Relaxed point defects in Cd5Te4S (R3m)

Each is one defect in a periodic cell, named by the atoms that it adds and removes. Nearby atoms may have rearranged, and its site needn't be the most stable one. Unless it was free, the lattice is the bulk crystal's, which may come from another functional.

One Cd vacancy (Cd34S7Te28), relaxed in r2SCAN+rVV10:
69
Lattice="9.0272 7.8178 0 -2.2568 11.7267 0 6.7704 16.9385 18.4516" pbc="T T T"
S 0.003 2.605 0.602
S 2.269 6.515 0.602
S 6.771 6.511 0.593
S 0.004 10.411 0.59
S 4.511 10.426 0.599
S 2.259 14.327 0.607
S 6.774 14.331 0.606
Cd 2.262 6.516 3.142
Cd -0.003 10.422 3.128
Cd 4.513 10.421 3.14
Cd 9.023 10.421 3.138
Cd 2.248 14.33 3.147
Cd 6.774 14.34 3.147
Cd 4.515 18.243 3.131
Te 2.256 9.122 4.182
Te 6.772 9.116 4.182
Te -0.008 13.022 4.182
Te 4.515 13.029 4.177
Te 9.03 13.031 4.179
Te 2.261 16.937 4.183
Te 6.771 16.948 4.183
Cd 2.266 9.128 7.011
Cd 4.509 13.03 6.999
Cd 9.018 13.031 7.008
Cd 2.265 16.924 7.012
Cd 6.78 17.118 7.006
Cd 4.653 20.752 7.005
Cd 8.868 20.769 7.004
Te 6.763 11.685 8.001
Te 2.222 11.754 8.004
Te 4.562 15.651 8.006
Te 9.006 15.66 8.004
Te 2.288 19.548 8.011
Te 9.019 23.425 8.006
Te 6.768 19.55 8.335
Cd 4.557 15.752 10.844
Cd 9.033 15.79 10.839
Cd 11.158 19.526 10.84
Cd 4.58 23.36 10.836
Cd 8.89 23.386 10.845
Cd 2.393 19.446 10.851
Te 4.837 18.399 11.702
Te 8.738 18.429 11.71
Te 6.748 21.823 11.711
Te 6.811 14.301 11.786
Te 2.206 22.129 11.779
Te 11.295 22.199 11.782
Te 9.024 26.065 11.774
Cd 4.523 18.24 14.46
Cd 9.016 18.259 14.475
Cd 6.76 22.143 14.474
Cd 11.262 22.15 14.596
Cd 4.52 26.077 14.601
Cd 9.024 26.061 14.59
Cd 11.296 29.953 14.594
Te 6.774 16.961 15.608
Te 4.527 20.828 15.608
Te 9.003 20.847 15.613
Te 6.773 24.726 15.598
Te 11.308 24.778 15.591
Te 8.996 28.681 15.591
Te 11.282 32.573 15.609
Cd 6.772 16.938 18.435
Cd 9.03 20.845 18.439
Cd 6.778 24.743 18.435
Cd 11.292 24.761 18.428
Cd 9.021 28.665 18.43
Cd 13.544 28.664 18.435
Cd 11.285 32.569 18.442
